Relaxed point defects in ZnTaO3 (P-1)

Each is one defect in a periodic cell, named by the atoms that it adds and removes. Nearby atoms may have rearranged, and its site needn't be the most stable one. Unless it was free, the lattice is the bulk crystal's, which may come from another functional.

One O vacancy (O47Ta16Zn16), relaxed in r2SCAN:
79
Lattice="-5.7645 0.0167 -9.1641 -8.0552 -7.7935 -0.0166 0.1939 3.8381 18.3275" pbc="T T T"
O -7.672 -2.015 -6.157
O -11.681 -5.842 -6.141
O -5.769 0.078 -5.527
O -9.774 -3.769 -5.436
O -7.839 -3.782 -3.763
O -3.864 0.096 -3.796
O -5.805 -1.899 -3.517
O -9.887 -5.797 -3.389
Ta -5.762 0.071 -3.258
Ta -10.022 -7.647 -3.204
Ta -9.665 -3.808 -3.163
O -5.735 -3.641 -1.439
O -5.571 -0.259 -1.412
O -9.375 -4.085 -1.333
O -2.17 0.278 -1.314
Zn -4.597 -1.524 -0.223
Zn -1.355 -1.028 -0.065
Zn -6.412 0.915 -0.051
Zn -10.524 -3.095 0.017
Zn -11.224 -6.384 0.082
Zn -8.172 -4.94 0.052
Zn -5.65 -4.257 0.418
Zn -7.113 -2.331 1.154
O -5.453 -0.257 1.246
O -9.599 -4.213 1.329
O -2.104 0.206 1.331
O -6.087 -2.064 3.041
O -9.581 -2.049 3.031
O -5.602 1.874 3.029
Ta -5.723 -0.079 3.114
Ta -9.801 -4.096 3.213
Ta -1.938 -0.132 3.17
O -10.007 -5.936 3.388
Ta -5.921 -4.032 3.392
O -7.662 0.033 3.591
O -7.881 -4.094 3.731
O -11.732 -3.874 3.672
O -3.853 -0.206 3.718
O -5.76 0.018 5.296
O -5.934 -3.975 5.404
O -9.813 -3.847 5.38
O -1.948 -0.091 5.431
O -7.716 -1.968 5.629
Ta -7.657 0.056 5.834
O -3.757 1.938 5.774
Ta -7.911 -3.802 5.922
Ta -3.855 0.093 5.936
Ta -11.712 -3.821 5.955
O -8.053 -5.835 6.065
O -4.068 -1.957 6.075
O -7.51 -0.356 7.695
O -11.441 -4.091 7.8
O -7.835 -3.542 7.774
O -3.983 0.167 7.827
Zn -6.635 -1.925 8.419
Zn -8.417 0.746 9.107
Zn -5.213 1.177 9.137
Zn -2.333 2.565 9.11
Zn -7.21 -4.736 9.216
Zn -11.953 -2.738 9.197
Zn -2.98 -0.884 9.203
Zn -9.348 -1.983 10.106
O -11.457 -4.208 10.465
O -7.834 -0.5 10.511
O -4.157 0.172 10.485
O -8.217 -3.617 10.571
Ta -3.869 -0.187 12.304
Ta -7.911 -3.99 12.409
Ta -7.662 -0.175 12.361
Ta -3.649 3.665 12.356
O -3.794 1.852 12.524
O -7.888 -2.041 12.648
O -5.759 -0.2 12.839
O -9.801 -4.061 12.944
O -3.81 -0.122 14.493
O -7.898 -4.004 14.647
Ta -5.687 0.082 15.093
O -5.959 -1.972 15.171
O -1.903 1.906 15.232

One Ta vacancy (O48Ta15Zn16, net moment 1 μB), relaxed in r2SCAN:
79
Lattice="-5.7645 0.0167 -9.1641 -8.0552 -7.7935 -0.0166 0.1939 3.8381 18.3275" pbc="T T T"
Ta -3.91 -0.118 -5.968
Ta -7.842 -3.897 -5.864
O -11.786 -6.089 -5.734
O -7.728 -1.971 -5.72
O -9.6 -4.06 -5.311
O -5.765 -0.204 -5.319
O -7.732 -4.065 -3.636
O -3.858 -0.176 -3.556
Ta -10.005 -7.621 -3.336
Ta -9.78 -3.779 -3.347
Ta -5.871 -3.688 -3.215
O -10.097 -5.775 -3.071
Ta -5.779 0.166 -3.131
O -6.08 -1.868 -2.982
O -1.582 -0.218 -1.492
O -5.372 -4.007 -1.372
O -9.452 -3.541 -1.415
O -6.003 0.333 -1.253
Zn -8.508 -1.879 -0.946
Zn -10.419 -6.938 -0.081
Zn -11.989 -5.041 -0.054
Zn -6.714 -3.401 -0.135
Zn -9.451 -4.662 0.156
Zn -6.446 -1.033 0.299
O -7.642 -4.773 0.727
O -1.9 -0.407 1.323
O -6.741 0.602 1.393
O -10.401 -3.642 1.536
O -5.322 -1.429 1.948
Zn -7.147 -5.07 2.472
O -9.637 -5.931 2.926
Ta -5.853 -0.031 3.017
Ta -1.906 -0.074 3.212
O -5.603 1.887 3.322
Ta -9.836 -3.987 3.376
O -9.87 -2.088 3.529
O -7.656 -0.46 3.717
O -3.795 0.094 3.685
O -7.952 -3.896 3.84
O -11.742 -4.186 3.883
O -5.75 -0.291 5.23
O -1.941 0.245 5.403
O -9.876 -4.196 5.535
O -5.896 -3.538 5.629
O -7.831 -5.846 5.734
O -3.69 -1.918 5.724
Ta -3.852 0.038 5.815
Ta -7.714 -3.854 5.891
Ta -11.746 -3.791 5.935
Ta -7.586 0.109 5.875
O -8.233 -2.033 6.232
O -4.25 1.885 6.193
Zn -9.802 -1.774 7.587
O -3.695 -0.286 7.741
O -7.466 0.124 7.712
O -7.422 -4.29 7.769
O -12.213 -3.868 7.757
Zn -5.505 2.474 7.806
Zn -1.167 1.752 9.028
Zn -10.904 -4.341 9.082
Zn -8.618 -3.361 9.06
Zn -4.689 0.626 9.129
Zn -7.719 -1.111 9.155
Zn -6.788 1.773 9.779
O -7.556 -4.265 10.461
O -12.027 -4.016 10.557
O -4.376 -0.535 10.605
O -7.64 0.243 10.565
Zn -5.76 -2.059 10.724
O -7.317 -2.031 12.038
Ta -7.839 -4.074 12.342
O -3.508 1.687 12.253
Ta -3.808 -0.153 12.406
O -9.734 -3.96 12.834
O -5.68 0.023 13.039
O -7.873 -3.637 14.461
O -3.752 0.146 14.554
O -1.579 1.905 14.859
O -5.525 -2 15.221
